Relaxed structures from a DFT study of MeCp adsorbed on Sc/Si-terminated ScSi(010) (axes c < a < b)

They can include metastable forms and reference structures, such as a clean host or a free molecule. Learned potentials proposed many of the starting structures, and made any amorphous part.

A slab (C6H7Sc32Si32), relaxed in rev-vdW-DF2 with the first 32 atoms held:
77
Lattice="10.8048 0 0 -0.896 10.7675 0 0 0 25" pbc="T T F"
Sc 0.619 0.673 6
Sc 6.022 0.673 6
Sc 3.096 3.365 6
Sc 8.499 3.365 6
Sc 0.171 6.057 6
Sc 5.574 6.057 6
Sc 2.648 8.749 6
Sc 8.051 8.749 6
Si 3.321 0.673 6.562
Si 8.723 0.673 6.562
Si 0.395 3.365 6.562
Si 5.798 3.365 6.562
Si 2.873 6.057 6.562
Si 8.275 6.057 6.562
Si -0.053 8.749 6.562
Si 5.35 8.749 6.562
Si 4.559 2.019 8.182
Si 9.961 2.019 8.182
Si 1.634 4.711 8.182
Si 7.036 4.711 8.182
Si 4.111 7.403 8.182
Si 9.514 7.403 8.182
Si 1.186 10.095 8.182
Si 6.588 10.095 8.182
Sc 1.858 2.019 8.744
Sc 7.26 2.019 8.744
Sc 4.335 4.711 8.744
Sc 9.738 4.711 8.744
Sc 1.41 7.403 8.744
Sc 6.812 7.403 8.744
Sc 3.887 10.095 8.744
Sc 9.289 10.095 8.744
Sc 4.554 2.018 10.931
Sc 7.041 4.713 10.933
Sc 4.115 7.407 10.939
Sc 9.514 7.397 10.932
Sc 1.188 10.099 10.932
Sc 6.587 10.092 10.938
Sc 9.964 2.021 10.954
Sc 1.629 4.705 10.954
Si 1.848 2.026 11.526
Si 7.266 2.023 11.49
Si 4.327 4.709 11.49
Si 9.746 4.701 11.526
Si 1.409 7.394 11.49
Si 6.812 7.402 11.497
Si 3.887 10.094 11.497
Si 9.294 10.1 11.489
Si 0.623 0.664 13.137
Si 3.106 3.363 13.123
Si 8.491 3.367 13.137
Si 0.169 6.065 13.124
Si 6.028 0.675 13.159
Si 5.567 6.056 13.159
Si 2.649 8.741 13.159
Si 8.053 8.754 13.159
Sc 3.326 0.67 13.57
Sc 8.731 0.681 13.585
Sc 5.798 3.364 13.558
Sc 2.861 6.044 13.619
Sc 8.272 6.062 13.57
Sc -0.053 8.747 13.558
Sc 5.352 8.75 13.578
Sc 0.396 3.362 13.96
H 3.248 5.103 15.772
H 1.885 6.352 15.768
C 1.265 4.309 16.139
C 0.31 2.216 16.246
H 2.537 2.473 16.202
C 1.541 2.912 16.177
C 10.069 3.172 16.246
C -0.151 4.46 16.178
C 2.275 5.412 16.221
H 10.127 5.413 16.205
H 0.195 1.136 16.302
H 9.004 2.962 16.303
H 2.52 5.683 17.262

A slab (C6H7Sc32Si32), relaxed in rev-vdW-DF2 with the first 32 atoms held:
77
Lattice="10.8048 0 0 -0.896 10.7675 0 0 0 25" pbc="T T F"
Sc 0.619 0.673 6
Sc 6.022 0.673 6
Sc 3.096 3.365 6
Sc 8.499 3.365 6
Sc 0.171 6.057 6
Sc 5.574 6.057 6
Sc 2.648 8.749 6
Sc 8.051 8.749 6
Si 3.321 0.673 6.562
Si 8.723 0.673 6.562
Si 0.395 3.365 6.562
Si 5.798 3.365 6.562
Si 2.873 6.057 6.562
Si 8.275 6.057 6.562
Si -0.053 8.749 6.562
Si 5.35 8.749 6.562
Si 4.559 2.019 8.182
Si 9.961 2.019 8.182
Si 1.634 4.711 8.182
Si 7.036 4.711 8.182
Si 4.111 7.403 8.182
Si 9.514 7.403 8.182
Si 1.186 10.095 8.182
Si 6.588 10.095 8.182
Sc 1.858 2.019 8.744
Sc 7.26 2.019 8.744
Sc 4.335 4.711 8.744
Sc 9.738 4.711 8.744
Sc 1.41 7.403 8.744
Sc 6.812 7.403 8.744
Sc 3.887 10.095 8.744
Sc 9.289 10.095 8.744
Sc 4.564 2.02 10.931
Sc 1.636 4.713 10.938
Sc 7.035 4.707 10.932
Sc 4.107 7.399 10.939
Sc 9.514 7.409 10.932
Sc 1.181 10.093 10.933
Sc 9.958 2.017 10.954
Sc 6.593 10.101 10.954
Si 1.851 2.014 11.49
Si 7.27 2.012 11.526
Si 4.335 4.712 11.497
Si 9.733 4.706 11.489
Si 1.41 7.404 11.497
Si 6.813 7.412 11.491
Si 3.895 10.097 11.49
Si 9.281 10.105 11.526
Si 0.627 0.671 13.137
Si 6.012 0.675 13.123
Si 8.495 3.375 13.136
Si 8.054 8.742 13.124
Si 3.09 3.363 13.159
Si 0.17 6.051 13.159
Si 5.573 6.064 13.159
Si 2.656 8.749 13.159
Sc 3.321 0.674 13.558
Sc 0.387 3.357 13.585
Sc 5.792 3.368 13.57
Sc 2.871 6.055 13.578
Sc 8.275 6.059 13.558
Sc -0.049 8.744 13.57
Sc 5.361 8.761 13.619
Sc 8.721 0.678 13.96
H 6.352 8.449 15.76
H 4.982 9.689 15.78
C 6.961 10.495 16.138
C 9.848 0.881 16.246
C 7.569 1.121 16.177
H 6.57 1.553 16.201
C 8.795 1.828 16.246
C 5.959 9.384 16.221
H 8.913 9.407 16.206
C 8.378 10.355 16.178
H 0.107 1.1 16.303
H 8.9 2.909 16.301
H 5.722 9.106 17.262

A slab (C6H7Sc32Si32), relaxed in rev-vdW-DF2 with the first 32 atoms held:
77
Lattice="10.8048 0 0 -0.896 10.7675 0 0 0 25" pbc="T T F"
Sc 0.619 0.673 6
Sc 6.022 0.673 6
Sc 3.096 3.365 6
Sc 8.499 3.365 6
Sc 0.171 6.057 6
Sc 5.574 6.057 6
Sc 2.648 8.749 6
Sc 8.051 8.749 6
Si 3.321 0.673 6.562
Si 8.723 0.673 6.562
Si 0.395 3.365 6.562
Si 5.798 3.365 6.562
Si 2.873 6.057 6.562
Si 8.275 6.057 6.562
Si -0.053 8.749 6.562
Si 5.35 8.749 6.562
Si 4.559 2.019 8.182
Si 9.961 2.019 8.182
Si 1.634 4.711 8.182
Si 7.036 4.711 8.182
Si 4.111 7.403 8.182
Si 9.514 7.403 8.182
Si 1.186 10.095 8.182
Si 6.588 10.095 8.182
Sc 1.858 2.019 8.744
Sc 7.26 2.019 8.744
Sc 4.335 4.711 8.744
Sc 9.738 4.711 8.744
Sc 1.41 7.403 8.744
Sc 6.812 7.403 8.744
Sc 3.887 10.095 8.744
Sc 9.289 10.095 8.744
Sc 9.96 2.019 10.93
Sc 1.644 4.712 10.933
Sc 4.11 7.391 10.934
Sc 9.516 7.41 10.939
Sc 1.179 10.091 10.94
Sc 6.588 10.095 10.93
Sc 4.562 2.02 10.952
Sc 7.034 4.707 10.952
Si 1.865 2.021 11.493
Si 7.253 2.024 11.524
Si 4.348 4.697 11.53
Si 9.734 4.71 11.482
Si 1.409 7.403 11.495
Si 6.81 7.394 11.495
Si 3.888 10.095 11.481
Si 9.284 10.099 11.507
Si 6.02 0.655 13.112
Si 3.092 3.365 13.141
Si 8.512 3.369 13.113
Si 5.573 6.057 13.145
Si 0.621 0.676 13.165
Si 0.164 6.056 13.157
Si 8.048 8.747 13.165
Si 2.649 8.755 13.158
Sc 3.333 0.68 13.588
Sc 8.712 0.683 13.604
Sc 0.397 3.369 13.554
Sc 8.268 6.044 13.588
Sc 2.865 6.063 13.571
Sc -0.051 8.747 13.581
Sc 5.346 8.744 13.555
Sc 5.818 3.336 13.956
H 7.619 0.479 15.804
H 8.844 1.844 15.79
C 6.796 2.447 16.141
H 4.985 1.143 16.21
C 5.404 2.15 16.167
C 4.682 3.37 16.242
C 6.918 3.865 16.176
C 5.617 4.43 16.247
H 7.863 4.408 16.233
C 7.91 1.455 16.253
H 3.601 3.467 16.289
H 5.386 5.49 16.3
H 8.171 1.229 17.3

A slab (C6H7Sc32Si32), relaxed in rev-vdW-DF2 with the first 32 atoms held:
77
Lattice="10.8048 0 0 -0.896 10.7675 0 0 0 25" pbc="T T F"
Sc 0.619 0.673 6
Sc 6.022 0.673 6
Sc 3.096 3.365 6
Sc 8.499 3.365 6
Sc 0.171 6.057 6
Sc 5.574 6.057 6
Sc 2.648 8.749 6
Sc 8.051 8.749 6
Si 3.321 0.673 6.562
Si 8.723 0.673 6.562
Si 0.395 3.365 6.562
Si 5.798 3.365 6.562
Si 2.873 6.057 6.562
Si 8.275 6.057 6.562
Si -0.053 8.749 6.562
Si 5.35 8.749 6.562
Si 4.559 2.019 8.182
Si 9.961 2.019 8.182
Si 1.634 4.711 8.182
Si 7.036 4.711 8.182
Si 4.111 7.403 8.182
Si 9.514 7.403 8.182
Si 1.186 10.095 8.182
Si 6.588 10.095 8.182
Sc 1.858 2.019 8.744
Sc 7.26 2.019 8.744
Sc 4.335 4.711 8.744
Sc 9.738 4.711 8.744
Sc 1.41 7.403 8.744
Sc 6.812 7.403 8.744
Sc 3.887 10.095 8.744
Sc 9.289 10.095 8.744
Sc 4.558 2.023 10.917
Sc 9.984 2.015 10.948
Sc 1.646 4.701 10.945
Sc 7.035 4.728 10.949
Sc 4.117 7.383 10.946
Sc 9.503 7.41 10.948
Sc 1.171 10.096 10.944
Sc 6.598 10.086 10.916
Si 1.871 2.006 11.528
Si 7.281 2.034 11.456
Si 4.35 4.702 11.531
Si 9.739 4.709 11.49
Si 1.412 7.402 11.485
Si 6.801 7.411 11.535
Si 3.877 10.079 11.453
Si 9.284 10.104 11.534
Si 6.031 0.671 12.936
Si 8.499 3.363 13.142
Si 2.648 8.74 13.123
Si 0.636 0.671 13.202
Si 3.107 3.356 13.171
Si 0.174 6.056 13.159
Si 5.575 6.056 13.21
Si 8.043 8.754 13.18
Sc 0.397 3.371 13.576
Sc 8.284 6.048 13.585
Sc 2.868 6.059 13.583
Sc -0.042 8.742 13.578
Sc 3.432 0.658 13.665
Sc 8.642 0.677 13.667
Sc 5.813 3.261 13.655
Sc 5.326 8.857 13.674
H 8.994 1.717 15.859
H 8.256 10.676 15.894
C 4.849 1.164 15.992
C 6.162 1.718 16.034
C 5.47 10.2 15.996
C 4.082 10.517 15.972
C 7.099 0.654 16.051
H 3.269 9.8 16.084
H 3.925 1.723 16.162
H 6.415 2.77 16.218
H 5.901 9.212 16.206
C 8.577 0.778 16.287
H 8.832 0.817 17.359
